Relaxed structures: P63/mmc Ta2GaC(0001) on Fm-3m Xe(111)

13 cells of Ta2GaC(0001) on 7 of Xe(111), with [2-750] along [2-31]; the film is strained by +2.6% and +2.6% in the plane and −2.7% along its normal. The learned potential PET-MAD placed the film on the substrate, for up to three pairs of terminations. DFT then relaxed up to 6 Å on each side of the interface, with the rest of the substrate held and the rest of the film rigid, and the same atoms of each slab alone.

The interface (26 C, 26 Ga, 52 Ta and 42 Xe atoms), relaxed in r2SCAN+rVV10:
146
Lattice="-2.1641 11.2449 0 -8.6563 -7.4966 0 0 0 48" pbc="T T F"
Xe -8.665 -2.508 7.371
Xe -4.337 -2.508 7.371
Xe -6.501 1.241 7.371
Xe -2.173 1.241 7.371
Xe -8.665 4.989 7.371
Xe -4.337 4.989 7.371
Xe -2.173 8.737 7.371
Xe -8.668 -4.999 10.984
Xe -6.504 -1.25 10.984
Xe -2.176 -1.25 10.984
Xe -8.668 2.498 10.984
Xe -4.34 2.498 10.984
Xe -6.504 6.246 10.984
Xe -2.176 6.246 10.984
Xe -6.492 -3.748 14.594
Xe -8.656 0 14.594
Xe -4.328 0 14.594
Xe 0 0 14.594
Xe -6.492 3.748 14.594
Xe -2.164 3.748 14.594
Xe -4.328 7.497 14.594
Xe -8.656 -2.499 18.128
Xe -4.328 -2.499 18.128
Xe -6.492 1.249 18.128
Xe -2.164 1.249 18.128
Xe -8.656 4.998 18.128
Xe -4.328 4.998 18.128
Xe -2.164 8.746 18.128
Xe -2.187 -1.336 21.748
Xe -6.507 6.146 21.743
Xe -2.178 6.159 21.75
Xe -8.658 -5.091 21.768
Xe -6.488 -1.349 21.761
Xe -8.671 2.414 21.755
Xe -4.346 2.408 21.763
Xe -6.492 -3.88 25.4
Xe -8.688 -0.14 25.37
Xe -4.32 -0.149 25.389
Xe -6.495 3.639 25.395
Xe -2.198 3.617 25.402
Xe -4.349 7.351 25.354
Xe -2.187 11.09 25.382
Ta -5.372 -3.741 29.539
Ta -8.535 -3.453 29.548
Ta -3.54 -1.146 29.54
Ta -9.864 -0.571 29.542
Ta -1.71 1.448 29.548
Ta -4.874 1.736 29.55
Ta -3.043 4.329 29.538
Ta -6.205 4.617 29.537
Ta -9.366 4.908 29.548
Ta -4.373 7.214 29.528
Ta -2.541 9.807 29.54
Ta -6.703 -0.857 29.551
Ta -8.033 2.024 29.551
C -7.031 -4.507 30.676
C -5.2 -1.914 30.676
C -8.365 -1.624 30.68
C -0.208 0.391 30.675
C -3.371 0.681 30.678
C -6.533 0.971 30.685
C -9.698 1.258 30.676
C -1.541 3.279 30.676
C -4.702 3.567 30.675
C -7.863 3.854 30.678
C -2.873 6.161 30.668
C -6.032 6.448 30.667
C -4.204 9.041 30.668
Ta -8.695 -5.273 31.89
Ta -3.699 -2.969 31.888
Ta -6.864 -2.68 31.891
Ta -1.869 -0.374 31.89
Ta -5.03 -0.085 31.893
Ta -8.198 0.205 31.893
Ta -3.201 2.513 31.891
Ta -6.363 2.803 31.893
Ta -9.529 3.088 31.89
Ta -1.374 5.107 31.89
Ta -4.533 5.398 31.887
Ta -7.694 5.685 31.889
Ta -2.705 7.988 31.888
Ga -5.366 -3.748 34.002
Ga -8.529 -3.46 34.002
Ga -3.535 -1.153 34.002
Ga -6.697 -0.865 34.002
Ga -9.86 -0.577 34.002
Ga -1.703 1.442 34.002
Ga -4.866 1.73 34.002
Ga -8.029 2.018 34.002
Ga -3.035 4.325 34.002
Ga -6.198 4.613 34.002
Ga -9.361 4.902 34.002
Ga -4.367 7.208 34.002
Ga -2.536 9.803 34.002
Ta -8.696 -5.28 36.105
Ta -3.702 -2.973 36.105
Ta -6.865 -2.685 36.105
Ta -1.871 -0.378 36.105
Ta -5.034 -0.09 36.105
Ta -8.196 0.198 36.105
Ta -3.202 2.505 36.105
Ta -6.365 2.793 36.105
Ta -9.528 3.082 36.105
Ta -1.371 5.1 36.105
Ta -4.534 5.388 36.105
Ta -7.697 5.677 36.105
Ta -2.703 7.983 36.105
C -7.029 -4.513 37.318
C -5.197 -1.918 37.318
C -8.36 -1.629 37.318
C -0.203 0.389 37.318
C -3.366 0.677 37.318
C -6.529 0.966 37.318
C -9.692 1.254 37.318
C -1.535 3.272 37.318
C -4.698 3.561 37.318
C -7.861 3.849 37.318
C -2.867 6.156 37.318
C -6.03 6.444 37.318
C -4.199 9.039 37.318
Ta -5.364 -3.742 38.517
Ta -8.527 -3.454 38.517
Ta -3.533 -1.147 38.517
Ta -6.696 -0.859 38.517
Ta -9.859 -0.571 38.517
Ta -1.702 1.448 38.517
Ta -4.865 1.736 38.517
Ta -8.028 2.024 38.517
Ta -3.034 4.331 38.517
Ta -6.197 4.619 38.517
Ta -9.36 4.908 38.517
Ta -4.366 7.214 38.517
Ta -2.535 9.809 38.517
Ga -8.691 -5.285 40.606
Ga -3.697 -2.978 40.606
Ga -6.86 -2.69 40.606
Ga -1.866 -0.383 40.606
Ga -5.029 -0.095 40.606
Ga -8.192 0.193 40.606
Ga -3.198 2.5 40.606
Ga -6.361 2.788 40.606
Ga -9.524 3.077 40.606
Ga -1.367 5.095 40.606
Ga -4.53 5.383 40.606
Ga -7.693 5.671 40.606
Ga -2.699 7.978 40.606

The strained slab of P63/mmc Ta2GaC(0001) alone (26 C, 26 Ga and 52 Ta atoms), relaxed in r2SCAN+rVV10:
104
Lattice="-2.1641 11.2449 0 -8.6563 -7.4966 0 0 0 25.6" pbc="T T F"
Ta -5.376 -3.737 7.283
Ta -8.539 -3.448 7.283
Ta -3.545 -1.142 7.283
Ta -6.708 -0.853 7.283
Ta -9.871 -0.565 7.283
Ta -1.714 1.453 7.283
Ta -4.877 1.742 7.283
Ta -8.04 2.03 7.283
Ta -3.046 4.337 7.283
Ta -6.208 4.625 7.283
Ta -9.371 4.913 7.283
Ta -4.377 7.22 7.283
Ta -2.546 9.815 7.283
C -7.037 -4.503 8.413
C -5.206 -1.907 8.413
C -8.369 -1.619 8.413
C -0.212 0.399 8.413
C -3.375 0.688 8.413
C -6.538 0.976 8.413
C -9.7 1.264 8.413
C -1.544 3.283 8.413
C -4.707 3.571 8.413
C -7.869 3.859 8.413
C -2.875 6.166 8.413
C -6.038 6.454 8.413
C -4.207 9.049 8.413
Ta -8.699 -5.268 9.629
Ta -3.705 -2.961 9.629
Ta -6.868 -2.673 9.629
Ta -1.874 -0.366 9.629
Ta -5.037 -0.078 9.629
Ta -8.2 0.211 9.629
Ta -3.206 2.517 9.629
Ta -6.369 2.806 9.629
Ta -9.532 3.094 9.629
Ta -1.375 5.112 9.629
Ta -4.538 5.401 9.629
Ta -7.701 5.689 9.629
Ta -2.707 7.996 9.629
Ga -5.371 -3.743 11.741
Ga -8.534 -3.455 11.741
Ga -3.539 -1.148 11.741
Ga -6.702 -0.86 11.741
Ga -9.865 -0.572 11.741
Ga -1.708 1.447 11.741
Ga -4.871 1.735 11.741
Ga -8.034 2.023 11.741
Ga -3.04 4.33 11.741
Ga -6.203 4.618 11.741
Ga -9.366 4.907 11.741
Ga -4.372 7.213 11.741
Ga -2.541 9.808 11.741
Ta -8.701 -5.275 13.844
Ta -3.707 -2.968 13.844
Ta -6.87 -2.68 13.844
Ta -1.875 -0.373 13.844
Ta -5.038 -0.085 13.844
Ta -8.201 0.203 13.844
Ta -3.207 2.51 13.844
Ta -6.37 2.798 13.844
Ta -9.533 3.087 13.844
Ta -1.376 5.105 13.844
Ta -4.539 5.393 13.844
Ta -7.702 5.682 13.844
Ta -2.708 7.988 13.844
C -7.034 -4.508 15.056
C -5.202 -1.913 15.056
C -8.365 -1.624 15.056
C -0.208 0.394 15.056
C -3.371 0.682 15.056
C -6.534 0.971 15.056
C -9.697 1.259 15.056
C -1.54 3.277 15.056
C -4.703 3.566 15.056
C -7.866 3.854 15.056
C -2.872 6.16 15.056
C -6.035 6.449 15.056
C -4.204 9.044 15.056
Ta -5.369 -3.737 16.256
Ta -8.532 -3.449 16.256
Ta -3.538 -1.142 16.256
Ta -6.701 -0.854 16.256
Ta -9.864 -0.566 16.256
Ta -1.707 1.453 16.256
Ta -4.87 1.741 16.256
Ta -8.033 2.029 16.256
Ta -3.039 4.336 16.256
Ta -6.202 4.624 16.256
Ta -9.365 4.913 16.256
Ta -4.371 7.219 16.256
Ta -2.539 9.814 16.256
Ga -8.696 -5.28 18.345
Ga -3.702 -2.973 18.345
Ga -6.865 -2.685 18.345
Ga -1.871 -0.378 18.345
Ga -5.034 -0.09 18.345
Ga -8.197 0.198 18.345
Ga -3.203 2.505 18.345
Ga -6.366 2.793 18.345
Ga -9.529 3.082 18.345
Ga -1.372 5.1 18.345
Ga -4.535 5.388 18.345
Ga -7.698 5.676 18.345
Ga -2.704 7.983 18.345

The interface (26 C, 26 Ga, 52 Ta and 42 Xe atoms), relaxed in r2SCAN+rVV10:
146
Lattice="-2.1641 11.2449 0 -8.6563 -7.4966 0 0 0 48" pbc="T T F"
Xe -8.665 -2.508 6.649
Xe -4.337 -2.508 6.649
Xe -6.501 1.241 6.649
Xe -2.173 1.241 6.649
Xe -8.665 4.989 6.649
Xe -4.337 4.989 6.649
Xe -2.173 8.737 6.649
Xe -8.668 -4.999 10.262
Xe -6.504 -1.25 10.262
Xe -2.176 -1.25 10.262
Xe -8.668 2.498 10.262
Xe -4.34 2.498 10.262
Xe -6.504 6.246 10.262
Xe -2.176 6.246 10.262
Xe -6.492 -3.748 13.872
Xe -8.656 0 13.872
Xe -4.328 0 13.872
Xe 0 0 13.872
Xe -6.492 3.748 13.872
Xe -2.164 3.748 13.872
Xe -4.328 7.497 13.872
Xe -8.656 -2.499 17.406
Xe -4.328 -2.499 17.406
Xe -6.492 1.249 17.406
Xe -2.164 1.249 17.406
Xe -8.656 4.998 17.406
Xe -4.328 4.998 17.406
Xe -2.164 8.746 17.406
Xe -8.631 -4.988 20.996
Xe -2.125 -1.262 20.963
Xe -6.482 -1.247 20.994
Xe -8.618 2.497 21
Xe -4.311 2.508 20.957
Xe -6.471 6.263 21.042
Xe -2.144 6.258 21.002
Xe -4.285 -0.002 24.494
Xe -2.126 3.741 24.514
Xe -6.463 3.753 24.544
Xe -6.43 -3.734 24.647
Xe -10.738 3.733 24.556
Xe -4.303 7.505 24.639
Xe -8.624 -0.017 24.663
Ga -7.596 -4.549 30.216
Ga -2.589 -2.237 30.206
Ga -5.748 -1.944 30.202
Ga -8.913 -1.679 30.216
Ga -0.774 0.355 30.223
Ga -3.918 0.654 30.227
Ga -7.082 0.935 30.202
Ga -10.244 1.217 30.201
Ga -2.088 3.232 30.23
Ga -5.238 3.524 30.221
Ga -8.417 3.81 30.201
Ga -3.41 6.11 30.21
Ga -6.587 6.405 30.2
Ta -4.252 -3.002 32.355
Ta -7.413 -2.714 32.359
Ta -2.422 -0.406 32.364
Ta -5.584 -0.118 32.359
Ta -8.745 0.168 32.355
Ta -0.589 2.187 32.367
Ta -3.751 2.477 32.369
Ta -6.914 2.765 32.357
Ta -10.077 3.053 32.356
Ta -1.92 5.07 32.365
Ta -5.082 5.361 32.358
Ta -8.246 5.648 32.356
Ta -3.252 7.955 32.355
C -8.582 1.991 33.55
C -7.748 -6.372 33.554
C -5.917 -3.776 33.552
C -9.08 -3.486 33.557
C -4.088 -1.181 33.554
C -7.25 -0.892 33.553
C -2.256 1.414 33.56
C -5.42 1.703 33.556
C -3.588 4.3 33.557
C -6.75 4.587 33.551
C -1.756 6.895 33.552
C -4.919 7.182 33.551
C -3.088 9.776 33.552
Ta -2.588 -2.24 34.749
Ta -5.752 -1.951 34.749
Ta -7.084 0.933 34.749
Ta -10.245 1.221 34.748
Ta -8.414 3.816 34.748
Ta -6.583 6.411 34.748
Ta -7.581 -4.546 34.75
Ta -8.914 -1.661 34.75
Ta -0.756 0.354 34.752
Ta -3.922 0.643 34.753
Ta -2.089 3.24 34.754
Ta -5.253 3.529 34.751
Ta -3.421 6.125 34.75
Ga -4.253 -3.003 36.835
Ga -7.416 -2.715 36.835
Ga -2.422 -0.408 36.835
Ga -5.585 -0.12 36.835
Ga -8.748 0.168 36.835
Ga -0.591 2.187 36.835
Ga -3.754 2.475 36.835
Ga -6.917 2.763 36.835
Ga -10.08 3.052 36.835
Ga -1.923 5.07 36.835
Ga -5.086 5.358 36.835
Ga -8.249 5.647 36.835
Ga -3.255 7.953 36.835
Ta -7.585 -4.538 38.934
Ta -2.591 -2.231 38.934
Ta -5.753 -1.943 38.934
Ta -8.916 -1.654 38.934
Ta -0.759 0.364 38.934
Ta -3.922 0.652 38.934
Ta -7.085 0.941 38.934
Ta -10.248 1.229 38.934
Ta -2.091 3.247 38.934
Ta -5.254 3.536 38.934
Ta -8.417 3.824 38.934
Ta -3.423 6.131 38.934
Ta -6.586 6.419 38.934
C -7.749 -6.362 40.101
C -5.918 -3.767 40.101
C -9.081 -3.479 40.101
C -4.087 -1.172 40.101
C -7.25 -0.884 40.101
C -2.256 1.423 40.101
C -5.419 1.711 40.101
C -8.582 2 40.101
C -3.588 4.306 40.101
C -6.751 4.595 40.101
C -1.756 6.901 40.101
C -4.919 7.19 40.101
C -3.088 9.784 40.101
Ta -4.253 -2.999 41.322
Ta -7.416 -2.711 41.322
Ta -2.422 -0.404 41.322
Ta -5.585 -0.116 41.322
Ta -8.748 0.172 41.322
Ta -0.591 2.191 41.322
Ta -3.754 2.479 41.322
Ta -6.917 2.767 41.322
Ta -10.079 3.056 41.322
Ta -1.923 5.074 41.322
Ta -5.085 5.362 41.322
Ta -8.248 5.651 41.322
Ta -3.254 7.957 41.322

The strained slab of P63/mmc Ta2GaC(0001) alone (26 C, 26 Ga and 52 Ta atoms), relaxed in r2SCAN+rVV10:
104
Lattice="-2.1641 11.2449 0 -8.6563 -7.4966 0 0 0 25.6" pbc="T T F"
Ga -7.579 -4.542 7.238
Ga -2.585 -2.235 7.238
Ga -5.747 -1.947 7.238
Ga -8.91 -1.658 7.238
Ga -0.753 0.36 7.238
Ga -3.916 0.648 7.238
Ga -7.079 0.937 7.238
Ga -10.242 1.225 7.238
Ga -2.085 3.243 7.238
Ga -5.248 3.532 7.238
Ga -8.411 3.82 7.238
Ga -3.417 6.127 7.238
Ga -6.58 6.415 7.238
Ta -4.247 -2.997 9.386
Ta -7.41 -2.709 9.386
Ta -2.416 -0.402 9.386
Ta -5.579 -0.114 9.386
Ta -8.742 0.175 9.386
Ta -0.585 2.193 9.386
Ta -3.748 2.481 9.386
Ta -6.911 2.77 9.386
Ta -10.074 3.058 9.386
Ta -1.917 5.076 9.386
Ta -5.08 5.365 9.386
Ta -8.243 5.653 9.386
Ta -3.248 7.96 9.386
C -7.746 -6.365 10.581
C -5.915 -3.77 10.581
C -9.078 -3.482 10.581
C -4.084 -1.175 10.581
C -7.246 -0.887 10.581
C -2.252 1.42 10.581
C -5.415 1.708 10.581
C -8.578 1.997 10.581
C -3.584 4.303 10.581
C -6.747 4.592 10.581
C -1.753 6.898 10.581
C -4.916 7.186 10.581
C -3.085 9.782 10.581
Ta -7.579 -4.541 11.776
Ta -2.585 -2.234 11.776
Ta -5.748 -1.946 11.776
Ta -8.911 -1.657 11.776
Ta -0.754 0.361 11.776
Ta -3.917 0.649 11.776
Ta -7.08 0.938 11.776
Ta -10.243 1.226 11.776
Ta -2.086 3.244 11.776
Ta -5.249 3.533 11.776
Ta -8.412 3.821 11.776
Ta -3.418 6.128 11.776
Ta -6.58 6.416 11.776
Ga -4.25 -3 13.86
Ga -7.413 -2.711 13.86
Ga -2.419 -0.405 13.86
Ga -5.582 -0.116 13.86
Ga -8.745 0.172 13.86
Ga -0.588 2.19 13.86
Ga -3.751 2.479 13.86
Ga -6.914 2.767 13.86
Ga -10.077 3.055 13.86
Ga -1.92 5.074 13.86
Ga -5.083 5.362 13.86
Ga -8.246 5.65 13.86
Ga -3.252 7.957 13.86
Ta -7.582 -4.534 15.958
Ta -2.587 -2.227 15.958
Ta -5.75 -1.939 15.958
Ta -8.913 -1.651 15.958
Ta -0.756 0.368 15.958
Ta -3.919 0.656 15.958
Ta -7.082 0.944 15.958
Ta -10.245 1.233 15.958
Ta -2.088 3.251 15.958
Ta -5.251 3.539 15.958
Ta -8.414 3.828 15.958
Ta -3.42 6.134 15.958
Ta -6.583 6.423 15.958
C -7.746 -6.358 17.125
C -5.915 -3.763 17.125
C -9.078 -3.475 17.125
C -4.084 -1.168 17.125
C -7.247 -0.88 17.125
C -2.253 1.427 17.125
C -5.416 1.715 17.125
C -8.579 2.003 17.125
C -3.585 4.31 17.125
C -6.747 4.598 17.125
C -1.753 6.905 17.125
C -4.916 7.193 17.125
C -3.085 9.788 17.125
Ta -4.25 -2.996 18.346
Ta -7.413 -2.707 18.346
Ta -2.419 -0.401 18.346
Ta -5.582 -0.112 18.346
Ta -8.745 0.176 18.346
Ta -0.588 2.194 18.346
Ta -3.751 2.483 18.346
Ta -6.914 2.771 18.346
Ta -10.076 3.059 18.346
Ta -1.919 5.078 18.346
Ta -5.082 5.366 18.346
Ta -8.245 5.654 18.346
Ta -3.251 7.961 18.346
